Relaxed structures from a DFT study of NH3 adsorbed on GaN(10-10), with one OH on each top Ga and one H on each top N

They can include metastable forms and reference structures, such as a clean host or a free molecule. Learned potentials proposed many of the starting structures, and made any amorphous part.

A slab (Ga48H27N49O12), relaxed in r2SCAN+rVV10 with the first 66 atoms held:
136
Lattice="10.8451 0 0 -4.9375 9.0948 0 0 0 31" pbc="T T F"
H 3.904 1.335 5
H 6.695 2.85 5.001
H -1.358 4.366 5.001
H 1.434 5.881 5.001
H 4.227 7.397 5
H -3.826 8.913 5
O 1.875 0.175 5.474
O 4.667 1.692 5.474
O 7.458 3.207 5.474
O -0.595 4.723 5.474
O 2.197 6.238 5.474
O 4.99 7.754 5.474
H 8.355 1.286 6.27
H 0.302 2.801 6.27
H 3.094 4.317 6.27
H 5.886 5.833 6.27
H -2.167 7.349 6.27
H 0.626 8.865 6.27
Ga 1.416 0.73 7.147
Ga 4.208 2.245 7.147
Ga 7 3.761 7.147
Ga -1.053 5.277 7.147
Ga 1.739 6.793 7.147
Ga 4.531 8.308 7.147
N 8.535 0.926 7.213
N 0.482 2.442 7.213
N 3.275 3.957 7.213
N 6.067 5.473 7.213
N -1.986 6.989 7.213
N 0.806 8.505 7.213
Ga 6.812 0.773 8.089
N 3.098 0.956 8.089
Ga -1.241 2.288 8.089
N 5.89 2.471 8.09
Ga 1.551 3.804 8.089
N -2.163 3.987 8.09
Ga 4.343 5.32 8.089
N 0.629 5.503 8.089
Ga -3.71 6.836 8.089
N 3.421 7.019 8.089
Ga -0.918 8.352 8.089
N -4.632 8.535 8.089
Ga 0.002 0.001 9.917
N 7.124 0.199 9.915
Ga 2.794 1.516 9.917
N -0.929 1.715 9.915
Ga 5.586 3.032 9.918
N 1.863 3.231 9.915
Ga -2.467 4.548 9.918
N 4.656 4.747 9.915
Ga 0.325 6.064 9.917
N -3.397 6.262 9.915
Ga 3.117 7.58 9.917
N -0.605 7.778 9.915
Ga 5.424 0.001 10.837
N 1.702 0.199 10.839
Ga 8.216 1.518 10.838
N 4.494 1.715 10.839
Ga 0.163 3.033 10.837
N 7.285 3.231 10.84
Ga 2.955 4.549 10.837
N -0.767 4.746 10.839
Ga 5.747 6.064 10.838
N 2.025 6.262 10.839
Ga -2.306 7.58 10.837
N 4.817 7.778 10.839
Ga 1.399 0.759 12.671
N 8.523 0.957 12.665
Ga 4.188 2.274 12.671
N 0.471 2.474 12.668
Ga 6.982 3.792 12.67
N 3.257 3.986 12.668
Ga -1.071 5.309 12.672
N 6.05 5.502 12.664
Ga 1.719 6.822 12.672
N -1.997 7.023 12.671
Ga 4.512 8.338 12.669
N 0.787 8.534 12.671
Ga 6.821 0.76 13.581
N 3.098 0.955 13.597
Ga -1.23 2.275 13.584
N 5.89 2.472 13.588
Ga 1.559 3.793 13.592
N -2.161 3.986 13.591
Ga 4.35 5.305 13.585
N 0.627 5.507 13.603
Ga -3.704 6.822 13.579
N 3.421 7.018 13.591
Ga -0.908 8.336 13.607
N -4.633 8.536 13.589
Ga -0.006 0.015 15.414
N 7.134 0.2 15.401
Ga 2.784 1.532 15.42
N -0.923 1.717 15.412
Ga 5.578 3.047 15.411
N 1.863 3.232 15.421
Ga -2.478 4.565 15.413
N 4.652 4.742 15.411
Ga 0.317 6.082 15.432
N 7.444 6.255 15.393
Ga 3.111 7.594 15.415
N -0.606 7.779 15.453
N 1.714 0.173 16.286
Ga 8.234 1.491 16.34
N 4.511 1.686 16.288
N 7.302 3.2 16.287
N -0.758 4.723 16.303
N 2.046 6.233 16.303
N 4.837 7.745 16.287
Ga 0.174 3.007 16.356
Ga 2.973 4.516 16.36
Ga 5.766 6.029 16.351
Ga -2.318 7.542 16.369
Ga 0.519 9.074 16.367
H 1.524 0.501 17.238
H 4.318 2.048 17.227
H 7.096 3.549 17.229
H 1.857 6.587 17.247
H 4.641 8.088 17.232
H -0.957 5.059 17.251
O 8.472 0.809 18.017
O 0.389 2.34 18.04
O 3.211 3.821 18.035
O 5.984 5.34 18.021
O -2.259 6.839 18.039
O 0.943 8.542 18.059
H 1.775 8.964 18.333
H 6.749 5.78 18.426
H 9.187 1.259 18.487
H 1.075 2.827 18.515
H 3.936 4.273 18.488
H -2.081 7.579 18.658
H 4.338 0.052 19.207
H 3.1 1.138 19.239
N 3.352 0.177 19.447
H 3.265 0.073 20.451

A slab (Ga48H27N49O12), relaxed in r2SCAN+rVV10 with the first 66 atoms held:
136
Lattice="10.8451 0 0 -4.9375 9.0948 0 0 0 31" pbc="T T F"
H 3.904 1.335 5
H 6.695 2.85 5.001
H -1.358 4.366 5.001
H 1.434 5.881 5.001
H 4.227 7.397 5
H -3.826 8.913 5
O 1.875 0.175 5.474
O 4.667 1.692 5.474
O 7.458 3.207 5.474
O -0.595 4.723 5.474
O 2.197 6.238 5.474
O 4.99 7.754 5.474
H 8.355 1.286 6.27
H 0.302 2.801 6.27
H 3.094 4.317 6.27
H 5.886 5.833 6.27
H -2.167 7.349 6.27
H 0.626 8.865 6.27
Ga 1.416 0.73 7.147
Ga 4.208 2.245 7.147
Ga 7 3.761 7.147
Ga -1.053 5.277 7.147
Ga 1.739 6.793 7.147
Ga 4.531 8.308 7.147
N 8.535 0.926 7.213
N 0.482 2.442 7.213
N 3.275 3.957 7.213
N 6.067 5.473 7.213
N -1.986 6.989 7.213
N 0.806 8.505 7.213
Ga 6.812 0.773 8.089
N 3.098 0.956 8.089
Ga -1.241 2.288 8.089
N 5.89 2.471 8.09
Ga 1.551 3.804 8.089
N -2.163 3.987 8.09
Ga 4.343 5.32 8.089
N 0.629 5.503 8.089
Ga -3.71 6.836 8.089
N 3.421 7.019 8.089
Ga -0.918 8.352 8.089
N -4.632 8.535 8.089
Ga 0.002 0.001 9.917
N 7.124 0.199 9.915
Ga 2.794 1.516 9.917
N -0.929 1.715 9.915
Ga 5.586 3.032 9.918
N 1.863 3.231 9.915
Ga -2.467 4.548 9.918
N 4.656 4.747 9.915
Ga 0.325 6.064 9.917
N -3.397 6.262 9.915
Ga 3.117 7.58 9.917
N -0.605 7.778 9.915
Ga 5.424 0.001 10.837
N 1.702 0.199 10.839
Ga 8.216 1.518 10.838
N 4.494 1.715 10.839
Ga 0.163 3.033 10.837
N 7.285 3.231 10.84
Ga 2.955 4.549 10.837
N -0.767 4.746 10.839
Ga 5.747 6.064 10.838
N 2.025 6.262 10.839
Ga -2.306 7.58 10.837
N 4.817 7.778 10.839
Ga 1.395 0.759 12.672
N 8.525 0.96 12.671
Ga 4.189 2.275 12.67
N 0.463 2.47 12.672
Ga 6.983 3.791 12.672
N 3.262 3.988 12.664
Ga -1.073 5.305 12.671
N 6.055 5.505 12.669
Ga 1.721 6.823 12.669
N -2.004 7.018 12.668
Ga 4.514 8.34 12.672
N 0.789 8.533 12.663
Ga 6.818 0.759 13.579
N 3.098 0.954 13.591
Ga -1.232 2.273 13.608
N 5.889 2.473 13.589
Ga 1.561 3.791 13.58
N -2.162 3.986 13.598
Ga 4.354 5.307 13.584
N 0.629 5.503 13.588
Ga -3.702 6.824 13.592
N 3.423 7.018 13.59
Ga -0.911 8.336 13.585
N -4.634 8.539 13.603
Ga -0.007 0.018 15.432
N 7.12 0.192 15.393
Ga 2.789 1.53 15.415
Ga 5.579 3.046 15.415
N 1.874 3.231 15.4
Ga -2.477 4.563 15.422
N 4.662 4.748 15.412
Ga 0.317 6.079 15.411
N -3.398 6.263 15.421
Ga 3.107 7.597 15.413
N -0.609 7.773 15.411
N -0.929 1.716 15.454
N 1.723 0.17 16.303
N 4.514 1.681 16.287
N 7.299 3.204 16.289
Ga 2.973 4.522 16.34
N -0.749 4.716 16.291
N 2.042 6.231 16.287
N 4.827 7.754 16.303
Ga 0.505 9.06 16.35
Ga 8.204 1.476 16.371
Ga 0.197 3.01 16.367
Ga 5.758 6.038 16.357
Ga -2.288 7.548 16.36
H 1.534 0.524 17.247
H 4.318 2.023 17.233
H 7.104 3.534 17.24
H -0.942 5.079 17.23
H 1.836 6.58 17.229
H 4.625 8.092 17.25
O 8.265 0.761 18.036
O 3.21 3.84 18.017
O 5.979 5.368 18.039
O -2.049 6.853 18.034
O 0.725 8.372 18.02
O 0.627 2.478 18.058
H 1.458 2.903 18.329
H 1.493 8.809 18.421
H 3.923 4.29 18.489
H 6.67 5.851 18.511
H -1.323 7.304 18.488
H 8.451 1.492 18.665
H -0.898 3.027 19.228
H -2.157 4.086 19.317
N 8.966 3.127 19.499
H 8.911 3 20.503

A slab (Ga48H27N49O12), relaxed in r2SCAN+rVV10 with the first 66 atoms held:
136
Lattice="10.8451 0 0 -4.9375 9.0948 0 0 0 31" pbc="T T F"
H 3.904 1.335 5
H 6.695 2.85 5.001
H -1.358 4.366 5.001
H 1.434 5.881 5.001
H 4.227 7.397 5
H -3.826 8.913 5
O 1.875 0.175 5.474
O 4.667 1.692 5.474
O 7.458 3.207 5.474
O -0.595 4.723 5.474
O 2.197 6.238 5.474
O 4.99 7.754 5.474
H 8.355 1.286 6.27
H 0.302 2.801 6.27
H 3.094 4.317 6.27
H 5.886 5.833 6.27
H -2.167 7.349 6.27
H 0.626 8.865 6.27
Ga 1.416 0.73 7.147
Ga 4.208 2.245 7.147
Ga 7 3.761 7.147
Ga -1.053 5.277 7.147
Ga 1.739 6.793 7.147
Ga 4.531 8.308 7.147
N 8.535 0.926 7.213
N 0.482 2.442 7.213
N 3.275 3.957 7.213
N 6.067 5.473 7.213
N -1.986 6.989 7.213
N 0.806 8.505 7.213
Ga 6.812 0.773 8.089
N 3.098 0.956 8.089
Ga -1.241 2.288 8.089
N 5.89 2.471 8.09
Ga 1.551 3.804 8.089
N -2.163 3.987 8.09
Ga 4.343 5.32 8.089
N 0.629 5.503 8.089
Ga -3.71 6.836 8.089
N 3.421 7.019 8.089
Ga -0.918 8.352 8.089
N -4.632 8.535 8.089
Ga 0.002 0.001 9.917
N 7.124 0.199 9.915
Ga 2.794 1.516 9.917
N -0.929 1.715 9.915
Ga 5.586 3.032 9.918
N 1.863 3.231 9.915
Ga -2.467 4.548 9.918
N 4.656 4.747 9.915
Ga 0.325 6.064 9.917
N -3.397 6.262 9.915
Ga 3.117 7.58 9.917
N -0.605 7.778 9.915
Ga 5.424 0.001 10.837
N 1.702 0.199 10.839
Ga 8.216 1.518 10.838
N 4.494 1.715 10.839
Ga 0.163 3.033 10.837
N 7.285 3.231 10.84
Ga 2.955 4.549 10.837
N -0.767 4.746 10.839
Ga 5.747 6.064 10.838
N 2.025 6.262 10.839
Ga -2.306 7.58 10.837
N 4.817 7.778 10.839
Ga 1.399 0.759 12.671
N 8.523 0.957 12.665
Ga 4.188 2.274 12.671
N 0.471 2.474 12.668
Ga 6.982 3.792 12.67
N 3.257 3.986 12.668
Ga -1.07 5.309 12.672
N 6.05 5.502 12.664
Ga 1.719 6.822 12.672
N -1.997 7.023 12.671
Ga 4.512 8.338 12.67
N 0.787 8.534 12.672
Ga 6.821 0.76 13.58
N 3.099 0.955 13.597
Ga -1.23 2.275 13.583
N 5.89 2.472 13.588
Ga 1.559 3.793 13.592
N -2.161 3.986 13.591
Ga 4.35 5.305 13.585
N 0.627 5.507 13.603
Ga -3.704 6.822 13.579
N 3.421 7.018 13.591
Ga -0.908 8.336 13.607
N -4.633 8.536 13.589
Ga -0.006 0.015 15.415
N 7.134 0.199 15.4
Ga 2.784 1.531 15.421
N -0.923 1.717 15.412
Ga 5.578 3.047 15.411
N 1.863 3.232 15.422
Ga -2.477 4.565 15.413
N 4.652 4.742 15.411
Ga 0.317 6.081 15.432
N 7.444 6.255 15.393
Ga 3.112 7.593 15.415
N -0.605 7.779 15.453
N 1.714 0.173 16.287
Ga 8.234 1.491 16.34
N 4.512 1.685 16.289
N 7.303 3.2 16.287
N -0.758 4.723 16.303
N 2.046 6.233 16.304
N 4.837 7.745 16.287
Ga 0.173 3.007 16.356
Ga 2.973 4.516 16.361
Ga 5.766 6.029 16.351
Ga -2.318 7.542 16.368
Ga 0.52 9.074 16.367
H 1.526 0.499 17.24
H 4.319 2.048 17.228
H 7.097 3.548 17.229
H 1.857 6.588 17.247
H 4.641 8.087 17.233
H -0.958 5.06 17.251
O 8.472 0.81 18.017
O 0.385 2.339 18.04
O 3.213 3.819 18.035
O 5.984 5.34 18.021
O -2.257 6.834 18.038
O 0.946 8.542 18.058
H 1.777 8.965 18.332
H 6.75 5.78 18.425
H 9.188 1.259 18.487
H 1.07 2.824 18.518
H 3.938 4.271 18.488
H -2.08 7.573 18.657
H 4.337 0.059 19.2
H 3.098 1.145 19.23
N 3.351 0.184 19.439
H 3.266 0.079 20.443
